Relaxed structures: Fm-3m Pt(111) on Immm Ti3B4(001)

12 cells of Pt(111) on 8 of Ti3B4(001), with [3-2-1] along [120]; the film is strained by +0.6% and −2.5% in the plane and +1.4% along its normal. The learned potential PET-MAD placed the film on the substrate, for up to three pairs of terminations. DFT then relaxed up to 6 Å on each side of the interface, with the rest of the substrate held and the rest of the film rigid, and the same atoms of each slab alone.

The interface (B64Pt72Ti48), relaxed in r2SCAN+rVV10:
184
Lattice="3.0333 6.5081 0 -9.1 6.5081 0 0 0 40.32" pbc="T T F"
Ti -0.002 1.63 7.361
Ti -6.069 4.884 7.361
Ti -3.035 4.884 7.361
Ti -0.002 4.884 7.361
Ti -6.069 8.138 7.361
Ti -3.035 8.138 7.361
Ti -0.002 8.138 7.361
Ti -6.069 11.392 7.361
B -4.552 3.255 8.018
B -1.519 3.255 8.018
B 1.514 3.255 8.018
B -7.585 6.509 8.018
B -4.552 6.509 8.018
B -1.519 6.509 8.018
B 1.514 6.509 8.018
B -4.552 9.763 8.018
B -3.036 3.255 8.95
B -0.002 3.255 8.95
B -6.069 6.508 8.95
B -3.036 6.508 8.95
B -0.002 6.509 8.95
B 3.031 6.508 8.95
B -6.069 9.763 8.95
B -3.036 9.763 8.95
Ti -1.518 1.627 9.82
Ti -4.552 4.882 9.82
Ti -1.518 4.882 9.82
Ti 1.515 4.882 9.82
Ti -7.585 8.136 9.82
Ti -4.552 8.136 9.82
Ti -1.518 8.136 9.82
Ti -4.552 11.39 9.82
B -0.001 0.001 10.718
B -3.035 3.255 10.718
B -0.001 3.255 10.718
B -6.068 6.509 10.718
B -3.035 6.509 10.718
B -0.001 6.509 10.718
B -6.068 9.763 10.718
B -3.035 9.763 10.718
B -4.551 3.255 11.633
B -1.518 3.255 11.633
B 1.515 3.255 11.633
B -7.585 6.509 11.633
B -4.551 6.509 11.633
B -1.518 6.509 11.633
B 1.515 6.509 11.633
B -4.551 9.763 11.633
Ti 0 1.627 12.349
Ti -6.067 4.881 12.349
Ti -3.033 4.881 12.349
Ti 0 4.881 12.349
Ti -6.067 8.135 12.349
Ti -3.033 8.135 12.349
Ti 0 8.135 12.349
Ti -6.067 11.389 12.349
Ti -4.55 3.254 14.124
Ti -1.517 3.254 14.124
Ti 1.517 3.254 14.124
Ti -7.583 6.508 14.124
Ti -4.55 6.508 14.124
Ti -1.517 6.508 14.124
Ti 1.517 6.508 14.124
Ti -4.55 9.762 14.124
B 0 1.628 14.858
B -6.063 4.885 14.869
B -3.036 4.877 14.87
B -0.002 4.88 14.866
B -6.065 8.139 14.864
B -3.033 8.135 14.859
B -0.001 8.132 14.864
B -6.063 11.392 14.866
B -1.516 1.626 15.769
B -4.549 4.881 15.795
B -1.525 4.878 15.783
B 1.518 4.882 15.767
B -7.582 8.138 15.768
B -4.541 8.136 15.776
B -1.523 8.136 15.776
B -4.539 11.394 15.783
Ti 0.004 0.007 16.674
Ti -3.026 3.246 16.678
Ti -0.002 3.25 16.674
Ti -6.07 6.517 16.679
Ti -3.032 6.506 16.692
Ti 0.005 6.498 16.659
Ti -6.069 9.775 16.659
Ti -3.031 9.765 16.693
B -1.508 1.607 17.545
B 1.518 4.883 17.537
B -4.548 8.142 17.548
B -1.514 8.131 17.547
B -7.589 8.159 17.544
B -4.547 4.879 17.573
B -1.516 4.867 17.571
B -4.547 11.406 17.571
B 0.002 1.628 18.388
B 0.005 4.871 18.374
B 0.013 8.108 18.356
B -6.075 8.165 18.356
B -6.067 11.404 18.375
B -6.071 4.878 18.465
B -3.022 4.888 18.465
B -3.03 8.137 18.463
Ti -4.499 3.226 19.222
Ti -4.591 6.53 19.209
Ti -1.468 6.519 19.217
Ti -4.591 9.755 19.209
Ti -1.532 3.198 19.274
Ti 1.532 3.299 19.28
Ti 1.502 6.472 19.28
Ti -7.565 6.573 19.267
Pt -3.043 8.136 20.814
Pt -5.944 4.549 20.88
Pt -3.161 5.217 20.885
Pt -3.444 2.585 21.396
Pt -5.649 7.184 21.368
Pt -1.224 1.11 21.532
Pt 1.534 4.891 21.488
Pt -0.643 6.43 21.523
Pt -7.841 8.671 21.532
Pt -5.406 9.841 21.527
Pt -0.892 3.765 21.593
Pt -8.18 6.005 21.6
Pt -3.853 6.868 23.414
Pt -4.171 4.187 23.468
Pt -3.582 9.559 23.506
Pt -6.376 5.743 23.654
Pt -1.407 7.96 23.683
Pt -1.691 5.256 23.762
Pt -6.12 8.464 23.831
Pt 0.409 0.891 23.899
Pt -1.917 2.563 23.855
Pt 0.67 3.605 23.887
Pt 0.9 6.34 23.881
Pt -5.899 11.189 23.895
Pt -4.759 5.62 25.917
Pt -2.013 9.438 25.947
Pt -2.295 6.725 26.003
Pt -4.479 8.314 25.991
Pt -4.22 11.01 26.029
Pt -0.251 2.351 26.107
Pt -2.564 4.015 26.059
Pt -0.024 5.079 26.089
Pt 2.546 6.137 26.128
Pt -7.012 7.202 26.08
Pt 0.22 7.804 26.085
Pt -6.787 9.922 26.117
Pt -1.133 1.106 28.328
Pt -3.408 2.733 28.328
Pt -0.88 3.818 28.328
Pt -5.683 4.36 28.328
Pt 1.648 4.903 28.328
Pt -3.155 5.445 28.328
Pt -7.958 5.987 28.328
Pt -0.627 6.53 28.328
Pt -5.43 7.072 28.328
Pt -2.902 8.157 28.328
Pt -7.705 8.699 28.328
Pt -5.177 9.784 28.328
Pt -1.811 2.547 30.608
Pt 0.717 3.632 30.608
Pt -4.086 4.174 30.608
Pt -1.558 5.259 30.608
Pt -6.361 5.801 30.608
Pt 0.969 6.344 30.608
Pt -3.833 6.886 30.608
Pt -8.636 7.428 30.608
Pt -1.305 7.971 30.608
Pt -6.108 8.513 30.608
Pt -3.58 9.598 30.608
Pt -5.856 11.225 30.608
Pt -0.214 2.366 32.929
Pt -2.489 3.993 32.929
Pt 0.039 5.078 32.929
Pt -4.764 5.62 32.929
Pt 2.567 6.163 32.929
Pt -2.236 6.705 32.929
Pt -7.039 7.247 32.929
Pt 0.291 7.79 32.929
Pt -4.511 8.332 32.929
Pt -1.984 9.417 32.929
Pt -6.786 9.959 32.929
Pt -4.259 11.044 32.929

The strained slab of Fm-3m Pt(111) alone (Pt72), relaxed in r2SCAN+rVV10:
72
Lattice="3.0333 6.5081 0 -9.1 6.5081 0 0 0 25.6" pbc="T T F"
Pt -1.202 1.072 7.112
Pt -3.477 2.699 7.112
Pt -0.95 3.784 7.112
Pt -5.752 4.326 7.112
Pt 1.578 4.869 7.112
Pt -3.224 5.411 7.112
Pt -8.027 5.953 7.112
Pt -0.697 6.496 7.112
Pt -5.5 7.038 7.112
Pt -2.972 8.123 7.112
Pt -7.775 8.665 7.112
Pt -5.247 9.75 7.112
Pt 0.41 0.897 9.413
Pt -1.865 2.524 9.413
Pt 0.663 3.609 9.413
Pt -4.14 4.151 9.413
Pt -1.612 5.236 9.413
Pt -6.415 5.778 9.413
Pt 0.916 6.32 9.413
Pt -3.887 6.863 9.413
Pt -1.359 7.947 9.413
Pt -6.162 8.49 9.413
Pt -3.634 9.574 9.413
Pt -5.91 11.201 9.413
Pt -0.236 2.352 11.677
Pt -2.511 3.979 11.677
Pt 0.017 5.064 11.677
Pt -4.786 5.606 11.677
Pt 2.544 6.149 11.677
Pt -2.258 6.691 11.677
Pt -7.061 7.233 11.677
Pt 0.269 7.776 11.677
Pt -4.533 8.318 11.677
Pt -2.006 9.403 11.677
Pt -6.808 9.945 11.677
Pt -4.281 11.03 11.677
Pt -1.138 1.087 13.94
Pt -3.413 2.714 13.94
Pt -0.886 3.799 13.94
Pt -5.688 4.341 13.94
Pt 1.642 4.883 13.94
Pt -3.161 5.426 13.94
Pt -7.963 5.968 13.94
Pt -0.633 6.51 13.94
Pt -5.436 7.053 13.94
Pt -2.908 8.137 13.94
Pt -7.711 8.68 13.94
Pt -5.183 9.764 13.94
Pt -1.817 2.528 16.22
Pt 0.711 3.613 16.22
Pt -4.092 4.155 16.22
Pt -1.564 5.24 16.22
Pt -6.367 5.782 16.22
Pt 0.964 6.324 16.22
Pt -3.839 6.867 16.22
Pt -8.642 7.409 16.22
Pt -1.311 7.952 16.22
Pt -6.114 8.494 16.22
Pt -3.586 9.579 16.22
Pt -5.861 11.206 16.22
Pt -0.22 2.347 18.541
Pt -2.495 3.974 18.541
Pt 0.033 5.059 18.541
Pt -4.77 5.601 18.541
Pt 2.561 6.143 18.541
Pt -2.242 6.686 18.541
Pt -7.045 7.228 18.541
Pt 0.286 7.77 18.541
Pt -4.517 8.313 18.541
Pt -1.989 9.397 18.541
Pt -6.792 9.94 18.541
Pt -4.264 11.024 18.541
